Relaxed structures: I4/mmm ZrH2(101) on Fm-3m LaTe(100)

12 cells of ZrH2(101) on 6 of LaTe(100), with [1-1-1] along [01-3]; the film is strained by +3.0% and +2.2% in the plane and −2.2% along its normal. The learned potential PET-MAD placed the film on the substrate, for up to three pairs of terminations. DFT then relaxed up to 6 Å on each side of the interface, with the rest of the substrate held and the rest of the film rigid, and the same atoms of each slab alone.

The interface (96 H, 24 La, 24 Te and 48 Zr atoms), relaxed in r2SCAN+rVV10:
192
Lattice="4.5725 9.1449 0 -9.1449 9.1449 0 0 0 35.84" pbc="T T F"
Te -4.557 4.565 7.019
Te 0.015 4.565 7.019
Te -9.13 9.137 7.019
Te -4.557 9.137 7.019
Te 0.015 9.137 7.019
Te -4.557 13.71 7.019
La -2.271 2.28 7.431
La -6.843 6.853 7.431
La -2.271 6.853 7.431
La 2.302 6.853 7.431
La -6.843 11.425 7.431
La -2.271 11.425 7.431
La -4.565 4.566 10.351
La 0.008 4.566 10.351
La -9.137 9.139 10.351
La -4.565 9.139 10.351
La 0.008 9.139 10.351
La -4.565 13.711 10.351
Te -2.278 2.281 10.506
Te -6.85 6.853 10.506
Te -2.278 6.853 10.506
Te 2.295 6.853 10.506
Te -6.85 11.426 10.506
Te -2.278 11.426 10.506
La -2.244 2.3 13.623
La -2.266 6.898 13.649
Te 0.056 9.148 13.625
Te -9.113 9.153 13.614
Te -4.55 9.184 13.612
Te -4.527 13.728 13.648
Te -4.527 4.592 13.744
Te 0.018 4.61 13.715
La -6.818 6.874 13.696
La -2.241 11.449 13.703
La 2.347 6.861 13.784
La -6.847 11.47 13.75
Te -2.229 2.26 16.769
Te -2.237 6.917 16.83
Te -6.742 6.926 16.9
La -8.974 9.229 16.854
La -4.487 9.194 16.864
La -0.032 9.193 16.889
Te -2.196 11.512 16.901
La -4.563 13.828 16.93
Te -6.771 11.471 16.972
La -4.5 4.594 17.127
La 0.132 4.563 17.069
Te 2.357 7.01 17.167
H -7.999 8.926 19.145
H -4.462 8.921 19.222
H -0.941 8.91 19.172
H 0.447 12.126 19.216
H -0.584 2.962 19.251
H 0.809 5.75 19.303
H 2.423 8.965 19.349
H -4.781 14.883 19.272
H -1.281 14.88 19.408
H -2.527 5.775 19.484
H -2.955 12.009 19.527
H -6.328 11.986 19.604
Zr 2.246 10.975 19.78
Zr -6.147 7.811 19.857
Zr -2.674 7.818 19.858
Zr -8.026 10.97 19.921
Zr -1.208 10.966 19.867
Zr -5.037 17.017 19.95
Zr 0.819 7.875 19.966
Zr -4.599 10.986 20.035
Zr -6.511 13.951 20.013
Zr -3.013 13.966 20.083
Zr -4.153 4.843 20.245
Zr -0.775 4.859 20.189
H -0.631 0.768 20.573
H 2.457 6.807 20.585
H -4.406 6.884 20.627
H -0.957 6.884 20.608
H -6.341 9.838 20.555
H -2.878 9.841 20.563
H 0.537 9.906 20.564
H -3.28 15.988 20.565
H -2.463 3.74 20.678
H 0.932 3.769 20.683
H -1.32 12.909 20.68
H -4.78 12.964 20.682
H 2.07 10.838 21.941
H -6.323 7.785 21.959
H -2.885 7.799 21.964
H 0.521 7.811 22.015
H -8.236 10.825 21.99
H -4.81 10.808 22.04
H -1.364 10.82 21.963
H -6.687 13.868 22.049
H -5.195 16.93 22.007
H -3.28 13.882 22.086
H -4.435 4.72 22.2
H -0.98 4.712 22.157
Zr -2.681 3.664 22.744
Zr 0.759 3.679 22.735
Zr 2.243 6.745 22.689
Zr -4.598 6.768 22.718
Zr -1.18 6.764 22.709
Zr -6.523 9.765 22.665
Zr -3.062 9.778 22.672
Zr 0.366 9.802 22.664
Zr 3.769 9.786 22.659
Zr -4.973 12.835 22.73
Zr -1.565 12.81 22.724
Zr -3.456 15.899 22.697
H -0.968 2.613 23.31
H -2.9 5.683 23.339
H 0.527 5.689 23.331
H -8.247 8.741 23.306
H 2.052 8.736 23.303
H -4.806 8.756 23.301
H -1.361 8.753 23.298
H -6.692 11.747 23.314
H -3.282 11.752 23.323
H 0.153 11.768 23.315
H -5.186 14.844 23.313
H -1.756 14.83 23.325
H -2.974 3.525 24.73
H 0.455 3.525 24.73
H -4.879 6.573 24.73
H -1.45 6.573 24.73
H 1.98 6.573 24.73
H -6.784 9.621 24.73
H -3.355 9.621 24.73
H 0.074 9.621 24.73
H 3.504 9.621 24.73
H -5.26 12.67 24.73
H -1.831 12.67 24.73
H -3.736 15.718 24.73
Zr -1.25 2.48 25.36
Zr -3.155 5.528 25.36
Zr 0.274 5.528 25.36
Zr -8.489 8.576 25.36
Zr -5.06 8.576 25.36
Zr -1.631 8.576 25.36
Zr 1.799 8.576 25.36
Zr -6.965 11.625 25.36
Zr -3.536 11.625 25.36
Zr -0.107 11.625 25.36
Zr -5.441 14.673 25.36
Zr -2.012 14.673 25.36
H 0.461 1.423 26.056
H -1.444 4.472 26.056
H 1.985 4.472 26.056
H -6.779 7.52 26.056
H -3.349 7.52 26.056
H 0.08 7.52 26.056
H 3.509 7.52 26.056
H -5.255 10.568 26.056
H -1.825 10.568 26.056
H 1.604 10.568 26.056
H -3.73 13.617 26.056
H -0.301 13.617 26.056
H -1.47 2.336 27.471
H -3.375 5.384 27.471
H 0.055 5.384 27.471
H -5.28 8.432 27.471
H -1.85 8.432 27.471
H 1.579 8.432 27.471
H -7.185 11.48 27.471
H -3.756 11.48 27.471
H -0.326 11.48 27.471
H -5.661 14.529 27.471
H -2.232 14.529 27.471
H -4.137 17.577 27.471
Zr 0.239 1.278 28.055
Zr -1.666 4.326 28.055
Zr 1.763 4.326 28.055
Zr -7 7.375 28.055
Zr -3.571 7.375 28.055
Zr -0.142 7.374 28.055
Zr 3.288 7.375 28.055
Zr -5.476 10.423 28.055
Zr -2.047 10.423 28.055
Zr 1.382 10.423 28.055
Zr -3.952 13.471 28.055
Zr -0.523 13.471 28.055
H 0.098 3.307 28.854
H -5.237 6.356 28.854
H -1.808 6.356 28.854
H 1.622 6.356 28.854
H -7.142 9.404 28.854
H -3.713 9.404 28.854
H -0.283 9.404 28.854
H 3.146 9.404 28.854
H -5.618 12.452 28.854
H -2.188 12.452 28.854
H 1.241 12.452 28.854
H -4.094 15.501 28.854

The strained slab of I4/mmm ZrH2(101) alone (96 H and 48 Zr atoms), relaxed in r2SCAN+rVV10:
144
Lattice="4.5725 9.1449 0 -9.1449 9.1449 0 0 0 23.04" pbc="T T F"
H -0.354 2.988 6.709
H -5.688 6.036 6.709
H -2.259 6.036 6.709
H 1.17 6.036 6.709
H -7.594 9.084 6.709
H -4.164 9.084 6.709
H -0.735 9.084 6.709
H 2.695 9.084 6.709
H -6.069 12.132 6.709
H -2.64 12.133 6.709
H 0.789 12.133 6.709
H -4.545 15.181 6.709
Zr -3.921 5.017 7.526
Zr -0.491 5.017 7.526
Zr -5.826 8.065 7.526
Zr -2.396 8.065 7.526
Zr 1.033 8.065 7.526
Zr -7.731 11.113 7.526
Zr -4.302 11.113 7.526
Zr -0.872 11.113 7.526
Zr 2.557 11.113 7.526
Zr -6.207 14.162 7.526
Zr -2.778 14.161 7.526
Zr -4.683 17.21 7.526
H -0.318 0.908 8.075
H -2.223 3.956 8.075
H 1.207 3.956 8.075
H -4.128 7.005 8.075
H -0.699 7.005 8.075
H 2.731 7.005 8.075
H -6.033 10.053 8.075
H -2.604 10.053 8.075
H 0.826 10.053 8.075
H -4.509 13.101 8.075
H -1.08 13.101 8.075
H -2.985 16.15 8.075
H -4.207 4.861 9.512
H -0.777 4.861 9.512
H -6.112 7.909 9.512
H -2.683 7.909 9.512
H 0.747 7.909 9.512
H -8.017 10.957 9.512
H -4.588 10.958 9.512
H -1.158 10.958 9.512
H 2.271 10.957 9.512
H -6.493 14.006 9.512
H -3.064 14.006 9.512
H -4.969 17.054 9.512
Zr -0.613 0.747 10.183
Zr -2.518 3.795 10.183
Zr 0.911 3.795 10.183
Zr -4.424 6.844 10.183
Zr -0.994 6.844 10.183
Zr 2.435 6.844 10.183
Zr -6.329 9.892 10.183
Zr -2.899 9.892 10.183
Zr 0.53 9.892 10.183
Zr -4.805 12.941 10.183
Zr -1.375 12.941 10.183
Zr -3.28 15.989 10.183
H -0.805 2.744 10.812
H -2.71 5.793 10.812
H 0.719 5.793 10.812
H -8.045 8.841 10.812
H -4.615 8.841 10.812
H -1.186 8.841 10.812
H 2.243 8.841 10.812
H -6.521 11.889 10.812
H -3.091 11.889 10.812
H 0.338 11.889 10.812
H -4.996 14.938 10.812
H -1.567 14.938 10.812
H -2.79 3.648 12.215
H 0.64 3.648 12.215
H -4.695 6.697 12.215
H -1.266 6.697 12.215
H 2.164 6.697 12.215
H -6.6 9.745 12.215
H -3.171 9.745 12.215
H 0.259 9.745 12.215
H 3.688 9.745 12.215
H -5.076 12.793 12.215
H -1.647 12.793 12.215
H -3.552 15.842 12.215
Zr -1.065 2.603 12.845
Zr -2.971 5.652 12.845
Zr 0.459 5.652 12.845
Zr -8.305 8.7 12.845
Zr -4.876 8.7 12.845
Zr -1.447 8.7 12.845
Zr 1.983 8.7 12.845
Zr -6.781 11.748 12.845
Zr -3.352 11.748 12.845
Zr 0.078 11.748 12.845
Zr -5.257 14.797 12.845
Zr -1.827 14.797 12.845
H 0.645 1.547 13.541
H -1.26 4.596 13.541
H 2.17 4.595 13.541
H -6.594 7.644 13.541
H -3.165 7.644 13.541
H 0.264 7.644 13.541
H 3.694 7.644 13.541
H -5.07 10.692 13.541
H -1.641 10.692 13.541
H 1.789 10.692 13.541
H -3.546 13.74 13.541
H -0.117 13.74 13.541
H -1.285 2.459 14.957
H -3.19 5.508 14.957
H 0.239 5.508 14.957
H -8.525 8.556 14.957
H -5.096 8.556 14.957
H -1.666 8.556 14.957
H 1.763 8.556 14.957
H -7.001 11.604 14.957
H -3.571 11.604 14.957
H -0.142 11.604 14.957
H -5.477 14.652 14.957
H -2.047 14.652 14.957
Zr 0.424 1.402 15.54
Zr -1.482 4.45 15.54
Zr 1.948 4.45 15.54
Zr -6.816 7.498 15.54
Zr -3.387 7.498 15.54
Zr 0.043 7.498 15.54
Zr 3.472 7.498 15.54
Zr -5.292 10.547 15.54
Zr -1.863 10.547 15.54
Zr 1.567 10.547 15.54
Zr -3.768 13.595 15.54
Zr -0.338 13.595 15.54
H -3.147 3.431 16.34
H 0.282 3.431 16.34
H -5.053 6.479 16.34
H -1.623 6.479 16.34
H 1.806 6.479 16.34
H -6.958 9.528 16.34
H -3.528 9.528 16.34
H -0.099 9.528 16.34
H 3.33 9.528 16.34
H -5.434 12.576 16.34
H -2.004 12.576 16.34
H -3.909 15.624 16.34
